Relaxed crystal structures

K4InBr5 (I4/m), relaxed in HSEsol:
{"group": "I4/m", "cell": {"a": 10.364, "c": 6.529}, "sites": [["K", "8h", 0.2008, 0.3986, 0], ["In", "2a", 0, 0, 0], ["Br", "2b", 0, 0, 0.5], ["Br", "8h", 0.0999, 0.6986, 0]]}

K2ZnBr4 (P21), relaxed in HSEsol:
{"group": "P2_1", "cell": {"a": 7.303, "b": 7.574, "c": 8.723, "beta": 94.54}, "sites": [["K", "2a", 0.3024, 0.26, 0.5461], ["K", "2a", 0.7405, 0.2906, 0.0814], ["Zn", "2a", 0.1936, 0.7191, 0.3096], ["Br", "2a", 0.921, 0.7035, 0.14], ["Br", "2a", 0.1291, 0.6723, 0.5698], ["Br", "2a", 0.3599, -0.0161, 0.2623], ["Br", "2a", 0.4051, 0.4924, 0.2384]]}

K2BaBr4 (I-42d), relaxed in HSEsol:
{"group": "I-42d", "cell": {"a": 9.73, "c": 9.726}, "sites": [["K", "8d", 0.6146, 0.25, 0.125], ["Ba", "4a", 0, 0, 0], ["Br", "16e", 0.9331, 0.1792, 0.298]]}

KBr (Fm-3m), relaxed in HSEsol:
{"group": "Fm-3m", "cell": {"a": 6.55}, "sites": [["K", "4a", 0, 0, 0], ["Br", "4b", 0.5, 0.5, 0.5]]}

K2SrBr4 (I-42d), relaxed in HSEsol:
{"group": "I-42d", "cell": {"a": 9.464, "c": 9.737}, "sites": [["K", "8d", 0.6123, 0.25, 0.125], ["Sr", "4a", 0, 0, 0], ["Br", "16e", 0.934, 0.1863, 0.296]]}

K2BrCl (R3m), relaxed in HSEsol:
{"group": "R3m", "cell": {"a": 4.452, "c": 45.812}, "sites": [["K", "3a", 0, 0, 0], ["K", "3a", 0, 0, 0.4133], ["K", "3a", 0, 0, 0.5008], ["K", "3a", 0, 0, 0.2535], ["Cl", "3a", 0, 0, 0.7074], ["Cl", "3a", 0, 0, 0.6259], ["Br", "3a", 0, 0, 0.1237], ["Br", "3a", 0, 0, 0.8772]]}

K2BrCl (Cm), relaxed in HSEsol:
{"group": "Cm", "cell": {"a": 30.659, "b": 4.46, "c": 7.736, "beta": 94.82}, "sites": [["K", "2a", 0, 0, 0], ["K", "2a", 0.4937, 0, 0.4976], ["Br", "2a", 0.0596, 0, 0.3603], ["Cl", "2a", 0.5616, 0, 0.8572], ["K", "2a", 0.1225, 0, 0.7118], ["K", "2a", 0.6221, 0, 0.2135], ["Br", "2a", 0.1853, 0, 0.0672], ["Cl", "2a", 0.6856, 0, 0.5661], ["K", "2a", 0.2485, 0, 0.7552], ["K", "2a", 0.7486, 0, 0.2538], ["Br", "2a", 0.3103, 0, 0.4425], ["Cl", "2a", 0.81, 0, 0.9411], ["K", "2a", 0.3714, 0, 0.1275], ["K", "2a", 0.8719, 0, 0.6308], ["Br", "2a", 0.4343, 0, 0.8185], ["Cl", "2a", 0.9322, 0, 0.3139]]}

K2BrCl (I41/amd), relaxed in HSEsol:
{"group": "I4_1/amd", "origin": 1, "cell": {"a": 6.41, "c": 12.778}, "sites": [["Br", "4a", 0, 0, 0], ["Cl", "4b", 0, 0, 0.5], ["K", "8e", 0, 0, 0.2571]]}

K2BrCl (Cmc21), relaxed in HSEsol:
{"group": "Cmc2_1", "cell": {"a": 23.068, "b": 8.881, "c": 7.7}, "sites": [["Br", "4a", 0, 0.1255, 0], ["Cl", "4a", 0, 0.6249, -0.0145], ["K", "8b", 0.0858, 0.1243, 0.3371], ["K", "8b", 0.0815, 0.6263, 0.3127], ["Cl", "8b", 0.1659, 0.1254, 0.6606], ["Br", "8b", 0.1652, 0.6243, 0.6541], ["K", "8b", 0.2476, 0.1233, -0.0111]]}

K2BrCl (Cmc21), relaxed in HSEsol:
{"group": "Cmc2_1", "cell": {"a": 37.93, "b": 8.949, "c": 7.747}, "sites": [["Br", "4a", 0, 0.1259, 0.005], ["Cl", "4a", 0, 0.6248, 0.9933], ["K", "8b", 0.0518, 0.1244, 0.3422], ["K", "8b", 0.0495, 0.6257, 0.3206], ["Cl", "8b", 0.1001, 0.125, 0.664], ["Br", "8b", 0.1001, 0.6252, 0.6644], ["K", "8b", 0.148, 0.1252, 0.9864], ["K", "8b", 0.1509, 0.6252, 0.007], ["Br", "8b", 0.1987, 0.1238, 0.3263], ["Cl", "8b", 0.1989, 0.6253, 0.3321], ["K", "8b", 0.2516, 0.1234, 0.6608]]}

K2BrCl (R-3m), relaxed in HSEsol:
{"group": "R-3m", "cell": {"a": 4.518, "c": 22.179}, "sites": [["Br", "3a", 0, 0, 0], ["Cl", "3b", 0, 0, 0.5], ["K", "6c", 0, 0, 0.2459]]}

K2BrCl (Fd-3m), relaxed in HSEsol:
{"group": "Fd-3m", "origin": 2, "cell": {"a": 12.788}, "sites": [["Br", "16c", 0, 0, 0], ["Cl", "16d", 0.5, 0.5, 0.5], ["K", "32e", 0.2541, 0.2541, 0.2541]]}
